Relaxed structures: amorphous La90Mg10 oxide

A learned potential made each cell by melting and quenching, and DFT then relaxed it at 0 K.

A cell of the glass, with its volume free (La36Mg4O58), relaxed in r2SCAN+rVV10:
98
Lattice="11.9016 0 0 0 11.9016 0 0 0 11.9016" pbc="T T T"
La 4.645 11.171 0.037
O 3.794 8.08 0.218
La 8.608 4.827 0.347
La 2.566 5.958 0.331
O 2.047 0.236 0.358
O 1.319 3.794 0.357
O 10.393 3.125 0.484
O 9.052 8.651 0.623
O 8.358 11.726 0.649
O 4.172 4.209 0.923
O 6.571 6.079 1.116
O 0.474 6.517 1.404
La 2.932 2.365 1.483
O 11.701 9.395 1.741
La 8.448 1.808 2.021
O 11.269 0.301 2.098
La 11.686 4.307 2.259
O 3.957 10.825 2.267
La 9.693 10.5 2.362
La 1.565 10.852 2.361
O 9.487 5.595 2.502
La 7.985 7.505 2.527
La 4.231 8.45 2.566
O 6.476 9.251 2.694
La 5.252 4.88 2.922
O 3.384 6.31 2.975
O 1.254 2.558 3.105
O 7.109 3.4 3.077
O 4.289 2.742 3.542
O 10.023 2.917 3.537
La 11.836 7.683 3.47
O 7.236 0.628 3.71
O 9.666 8.571 3.844
O 1.97 8.888 3.792
O 6.897 6.227 4.204
La 11.476 1.287 4.315
Mg 6.027 2.114 4.313
La 5.72 10.786 4.328
O 0.323 5.574 4.422
O 1.682 11.837 4.504
La 8.497 4.47 4.579
O 9.915 11.412 4.572
O 4.589 8.553 5.069
La 2.891 1.86 5.291
La 2.753 6.755 5.272
O 5.036 0.812 5.636
La 8.274 0.7 6.014
O 6.988 2.819 5.956
La 9.636 9.462 6.029
O 7.212 10.411 6.05
O 11.9 8.58 6.055
La 1.857 10.071 6.076
O 0.761 2.343 6.198
O 4.557 5.688 6.157
La 11.7 4.365 6.284
La 6.294 7.29 6.265
O 9.843 2.537 6.511
O 8.264 5.6 6.829
O 1.757 5.412 7.092
Mg 5.607 1.939 7.298
O 2.518 8.275 7.475
O 9.967 11.29 7.489
O 3.634 2.367 7.575
O 8.145 8.433 7.612
O 1.513 11.679 7.721
La 11.405 1.185 8.03
La 8.109 3.647 8.002
La 3.844 4.71 8.083
La 0.489 7.315 8.141
O 7.108 0.863 8.248
O 10.927 5.413 8.291
La 6.615 10.184 8.452
O 5.467 8.015 8.63
O 5.851 3.479 8.666
La 9.024 6.782 8.918
Mg 10.112 10.348 9.226
La 2.852 0.917 9.274
O 10.722 8.515 9.361
O 9.853 2.722 9.455
La 3.409 8.532 9.578
O 0.891 2.147 9.725
O 3.997 10.774 9.678
O 8.313 10.546 9.874
O 7.481 5.518 10.208
O 10.763 11.897 10.232
La 8.474 0.987 10.331
La 11.568 4.159 10.326
O 4.166 5.673 10.269
O 1.379 7.168 10.331
La 5.533 3.572 10.995
O 10.227 5.956 11.049
La 5.92 7.173 11.039
O 6.137 9.538 11.165
O 4.439 1.529 11.255
La 11.276 7.94 11.737
Mg 7.937 9.985 11.681
O 7.513 2.686 11.844
La 11.825 1.154 11.855

A cell of the glass, with its volume free (La36Mg4O58), relaxed in r2SCAN+rVV10:
98
Lattice="11.5994 0 0 0 11.5994 0 0 0 11.5994" pbc="T T T"
O 4.84 2.931 0.099
La 7.049 1.889 0.196
La 2.586 2.392 0.16
La 0.863 10.012 0.215
O 8.949 3.436 0.315
O 3.576 7.793 0.543
La 0.75 5.505 0.601
La 5.941 7.714 0.672
O 7.435 9.465 0.969
La 4.284 10.793 0.966
La 10.724 1.797 1.068
La 9.532 8.138 1.119
O 7.997 6.353 1.357
O 5.924 0.571 1.712
La 4.937 4.697 1.697
O 0.216 7.844 1.728
O 2.66 4.115 1.825
O 3.07 1.006 1.99
O 2.351 9.87 1.951
O 11.307 3.958 2.123
O 11.587 11.501 2.101
O 8.913 0.999 2.3
La 9.061 4.565 2.511
O 6.715 3.464 2.774
O 5.364 6.662 2.839
La 3.23 7.907 2.88
O 5.025 9.616 2.93
La 7.309 10.784 3.026
O 9.454 9.348 3.275
La 4.75 1.84 3.376
Mg 10.199 11.207 3.46
La 1.776 11.313 3.697
O 9.707 6.415 3.931
La 1.326 3.96 4.017
O 1.719 6.356 4.038
La 11.446 8.09 4.014
La 7.288 7.229 4.367
O 6.356 0.76 4.622
O 3.668 0.32 4.848
La 7.988 2.352 4.761
O 10.205 3.396 4.768
O 3.73 3.57 4.806
O 2.45 9.056 4.91
O 9.19 0.321 5.039
O 1.303 1.803 4.996
O 7.042 9.392 4.992
O 11.482 10.466 5.052
La 4.816 10.004 5.495
O 7.587 4.714 5.682
O 5.326 7.221 5.835
La 5.235 4.877 6.022
La 10.971 1.546 6.147
La 10.071 5.465 6.162
La 2.354 6.748 6.252
La 9.045 9.853 6.252
O 0.863 4.772 6.414
La 3.337 1.755 6.645
O 8.534 7.534 6.566
O 0.081 7.564 6.607
La 1.139 9.742 7.063
O 8.698 2.342 7.23
O 4.885 0.074 7.286
O 5.507 2.936 7.324
Mg 7.686 4.085 7.705
O 3.369 8.74 7.716
O 2.078 0.041 7.822
O 3.445 5.406 7.88
La 6.536 7.763 7.927
O 7.389 10.168 7.929
La 6.868 1.049 8.11
O 10.594 10.197 8.078
O 0.103 2.169 8.241
O 6.448 5.532 8.304
O 9.498 4.924 8.464
La 1.351 4.222 8.72
La 4.035 10.664 9.102
O 2.838 2.5 9.213
La 10.504 7.811 9.191
Mg 1.373 1.02 9.339
La 9.86 2.759 9.538
La 4.898 4.073 9.498
O 7.249 3.195 9.616
Mg 10.335 11.151 9.741
O 1.144 8.424 9.79
La 3.236 7.363 9.877
O 8.099 7.724 9.865
O 8.748 0.675 10.047
O 5.348 8.822 10.091
O 5.882 0.215 10.233
La 7.582 10.089 10.313
O 2.465 5.282 10.553
La 8.096 5.463 10.562
O 0.02 0.576 10.728
O 2.649 11.455 10.841
O 0.352 3.453 10.891
O 10.117 9.554 10.882
O 10.426 6.413 11.079
O 5.71 5.644 11.19

A cell of the glass, with its volume free (La36Mg4O58), relaxed in r2SCAN+rVV10:
98
Lattice="11.8817 0 0 0 11.8817 0 0 0 11.8817" pbc="T T T"
La 3.986 7.259 0.191
La 1.7 10.153 0.227
La 11.075 6.196 0.493
La 1.733 1.909 0.726
La 7.383 6.415 0.736
O 5.546 0.868 0.993
O 10.062 4.143 1.019
O 11.726 8.531 1.108
La 6.687 10.626 1.11
O 4.915 5.386 1.247
La 7.317 2.656 1.34
La 10.265 0.475 1.41
O 5.85 8.433 1.416
O 8.92 10.243 1.404
O 1.193 5.991 1.771
O 2.919 8.651 1.932
O 2.483 11.808 1.883
O 9.295 7.003 2.062
Mg 1.218 7.845 2.304
O 0.053 1.982 2.404
O 3.117 2.935 2.598
O 7.483 4.823 2.559
La 4.396 1.055 3.105
O 8.944 1.746 3.167
La 10.506 3.584 3.212
La 10.168 8.877 3.232
La 2.144 4.799 3.338
O 11.074 11.081 3.257
O 6.075 2.554 3.405
La 5.455 4.892 3.53
La 4.802 8.578 3.47
O 5.719 10.727 3.577
Mg 8.415 6.198 3.73
La 1.443 10.924 3.77
O 0.62 8.621 3.977
O 6.6 7.115 4.265
O 3.52 6.399 4.546
O 0.348 4.558 4.698
O 9.035 4.687 4.846
O 9.585 7.327 4.921
La 10.174 0.247 5.106
La 7.69 2.837 5.144
O 3.12 9.869 5.205
O 0.638 0.229 5.585
O 3.92 0.995 5.675
La 1.987 7.853 5.705
O 9.458 10.056 5.728
O 5.756 4.095 5.818
O 10.154 2.388 5.854
La 5.654 11.264 6.005
La 1.21 2.62 6.158
La 7.79 8.205 6.18
La 10.607 5.621 6.321
O 6.973 1.155 6.716
La 4.47 5.801 7.031
O 2.958 3.918 7.247
O 0.347 7.232 7.213
La 2.413 11.316 7.257
La 4.903 2.464 7.479
O 6.873 10.034 7.516
O 0.004 3.823 7.61
O 6.237 7.228 7.646
Mg 10.139 2.935 7.699
O 3.339 7.917 7.662
La 10.698 9.192 7.682
O 9.266 7.236 7.842
O 1.565 1.427 8.155
O 0.805 10.138 8.327
O 4.478 11.312 8.278
O 9.352 4.559 8.511
O 5.521 4.543 8.648
La 7.759 0.175 9.032
O 9.727 1.557 8.952
La 7.45 5.868 9.124
La 5.307 9.008 9.061
La 1.67 7.6 9.293
O 9.687 10.555 9.32
Mg 10.356 6.395 9.373
O 5.883 1.797 9.548
La 1.487 3.818 9.463
La 11.76 0.333 9.624
O 11.337 8.068 9.915
O 11.625 5.217 10.309
O 2.934 5.767 10.256
La 4.437 0.458 10.6
O 5.88 7.045 10.635
O 3.161 8.953 10.622
O 6.365 10.671 10.632
La 9.727 3.324 10.721
La 4.908 4.216 10.844
O 2.096 0.105 10.905
O 0.048 2.313 10.925
O 3.237 2.698 10.882
O 9.051 6.738 10.897
La 9.916 9.286 11.269
O 7.293 4.287 11.357
O 11.421 11.084 11.679
O 8.68 1.385 11.845
